Relaxed structures from a DFT study of F at the coincidence interface of Ir(111) with Ta-terminated WC-type TaN(0001)

They can include metastable forms and reference structures, such as a clean host or a free molecule. Learned potentials proposed many of the starting structures, and made any amorphous part.

A slab (FIr96N39Ta52, net moment 3.9 μB), relaxed in r2SCAN with the first 42 atoms held:
188
Lattice="10.8748 0 0 -5.4374 9.4178 0 0 0 34.94" pbc="T T F"
N 0.794 2.904 13.614
N 3.691 3.576 13.62
N -1.304 5.081 13.62
N 1.628 5.771 13.597
N 4.528 6.481 13.614
N -0.437 7.926 13.614
N 2.497 8.654 13.62
N 2.89 0.687 13.651
N 5.841 1.395 13.658
N 8.748 2.189 13.658
N 6.608 4.309 13.658
N -3.405 7.219 13.651
N 5.399 9.405 13.651
Ta 4.644 0.145 15.103
Ta 7.623 0.894 15.105
Ta -0.446 1.777 15.103
Ta 2.394 2.377 15.102
Ta 5.282 3.017 15.105
Ta 8.292 3.983 15.105
Ta 0.354 4.648 15.075
Ta 3.237 5.228 15.075
Ta 6.123 5.971 15.103
Ta -1.693 6.804 15.102
Ta 1.293 7.435 15.075
Ta 4.184 8.131 15.102
Ta -3.809 8.91 15.086
Ir 1.628 5.771 17.238
Ir 1.616 1.017 17.322
Ir 0.355 3.316 17.318
Ir 3.124 3.526 17.295
Ir -1.064 5.597 17.295
Ir 4.391 5.895 17.318
Ir 0.139 8.101 17.318
Ir 5.751 8.137 17.322
Ir -2.483 8.158 17.322
Ir 2.824 8.189 17.295
Ir 9.727 0.962 17.374
Ir 4.289 1.16 17.374
Ir 7.18 5.771 17.374
Ir 6.96 1.103 17.509
Ir 8.442 3.304 17.509
Ir 5.795 3.487 17.509
Ta 4.556 0.216 6.505
Ta 7.484 0.942 6.506
Ta -0.464 1.665 6.505
Ta 2.465 2.388 6.504
Ta 5.393 3.113 6.506
Ta 8.319 3.838 6.506
Ta 0.372 4.562 6.5
Ta 3.302 5.287 6.5
Ta 6.229 6.012 6.505
Ta -1.72 6.736 6.504
Ta 1.209 7.462 6.5
Ta 4.138 8.186 6.504
Ta -3.809 8.909 6.507
N 2.883 0.697 7.97
N 5.812 1.423 7.971
N 8.739 2.149 7.97
N 0.792 2.872 7.966
N 3.72 3.595 7.966
N 6.646 4.321 7.971
N -1.302 5.046 7.966
N 1.628 5.77 7.961
N 4.557 6.495 7.966
N -3.393 7.22 7.97
N -0.464 7.944 7.966
N 2.466 8.67 7.966
N 5.394 9.394 7.97
Ta 4.557 0.215 9.36
Ta 7.486 0.942 9.361
Ta -0.463 1.667 9.36
Ta 2.465 2.388 9.357
Ta 5.393 3.112 9.361
Ta 8.318 3.84 9.361
Ta 0.372 4.564 9.351
Ta 3.301 5.286 9.351
Ta 6.227 6.012 9.36
Ta -1.72 6.737 9.357
Ta 1.211 7.462 9.351
Ta 4.139 8.187 9.357
Ta -3.809 8.91 9.362
N 2.886 0.696 10.799
N 5.815 1.421 10.8
N 8.738 2.153 10.799
N 0.792 2.873 10.789
N 3.721 3.59 10.789
N 6.643 4.319 10.8
N -1.307 5.048 10.789
N 1.628 5.771 10.778
N 4.555 6.495 10.789
N -3.395 7.218 10.799
N -0.463 7.943 10.789
N 2.47 8.673 10.789
N 5.394 9.397 10.799
Ta 4.565 0.209 12.232
Ta 7.494 0.944 12.236
Ta -0.461 1.677 12.232
Ta 2.466 2.384 12.226
Ta 5.391 3.104 12.236
Ta 8.312 3.846 12.236
Ta 0.37 4.569 12.212
Ta 3.297 5.282 12.212
Ta 6.218 6.008 12.232
Ta -1.723 6.738 12.226
Ta 1.217 7.461 12.212
Ta 4.142 8.189 12.226
Ta -3.809 8.91 12.234
Ir 0.256 0.258 19.617
Ir 2.978 0.299 19.609
Ir 5.65 0.264 19.649
Ir 8.367 0.263 19.648
Ir -1.049 2.592 19.65
Ir 1.658 2.653 19.619
Ir 4.362 2.689 19.646
Ir -2.408 4.946 19.646
Ir 0.296 4.966 19.613
Ir 2.992 5.021 19.612
Ir 5.722 5.043 19.649
Ir -3.783 7.339 19.609
Ir -1.087 7.307 19.619
Ir 1.597 7.33 19.613
Ir 4.316 7.356 19.618
Ir 7.066 2.632 19.712
Ir 0.289 1.835 21.838
Ir 2.994 1.851 21.841
Ir -1.068 4.185 21.846
Ir 1.645 4.202 21.837
Ir 4.355 4.229 21.844
Ir -2.446 6.55 21.843
Ir 0.261 6.544 21.838
Ir 2.981 6.57 21.836
Ir 5.711 6.58 21.838
Ir -3.807 8.91 21.83
Ir -1.109 8.9 21.841
Ir 1.601 8.902 21.846
Ir 4.342 8.913 21.841
Ir 5.696 1.848 21.859
Ir 8.432 1.836 21.86
Ir 7.075 4.212 21.859
Ir 1.634 1.063 24.08
Ir 4.345 1.055 24.07
Ir 7.065 1.057 24.067
Ir 9.79 1.064 24.076
Ir 0.276 3.414 24.062
Ir 2.989 3.418 24.064
Ir 5.706 3.421 24.065
Ir 8.432 3.418 24.066
Ir -1.088 5.771 24.07
Ir 1.629 5.773 24.061
Ir 4.344 5.777 24.065
Ir 7.065 5.778 24.07
Ir -2.453 8.127 24.07
Ir 0.267 8.12 24.072
Ir 2.99 8.129 24.06
Ir 5.708 8.126 24.08
Ir 0.272 0.278 26.275
Ir 2.991 0.272 26.274
Ir 5.707 0.274 26.275
Ir 8.426 0.274 26.269
Ir -1.084 2.636 26.271
Ir 1.63 2.636 26.272
Ir 4.349 2.632 26.27
Ir 7.067 2.633 26.27
Ir -2.447 4.989 26.274
Ir 0.272 5.002 26.305
Ir 2.987 4.99 26.273
Ir 5.707 4.988 26.272
Ir -3.805 7.343 26.275
Ir -1.077 7.331 26.308
Ir 1.614 7.332 26.306
Ir 4.342 7.344 26.273
Ir 0.272 1.848 28.445
Ir 2.992 1.847 28.449
Ir 5.709 1.85 28.446
Ir 8.428 1.847 28.445
Ir -1.103 4.179 28.441
Ir 1.65 4.18 28.441
Ir 4.353 4.202 28.445
Ir 7.066 4.202 28.445
Ir -2.477 6.554 28.444
Ir 3.015 6.554 28.441
Ir 5.708 6.558 28.448
Ir -3.809 8.912 28.449
Ir -1.098 8.935 28.444
Ir 1.639 8.936 28.441
Ir 4.35 8.915 28.447
Ir 0.272 6.554 28.513
F 0.262 6.551 30.458
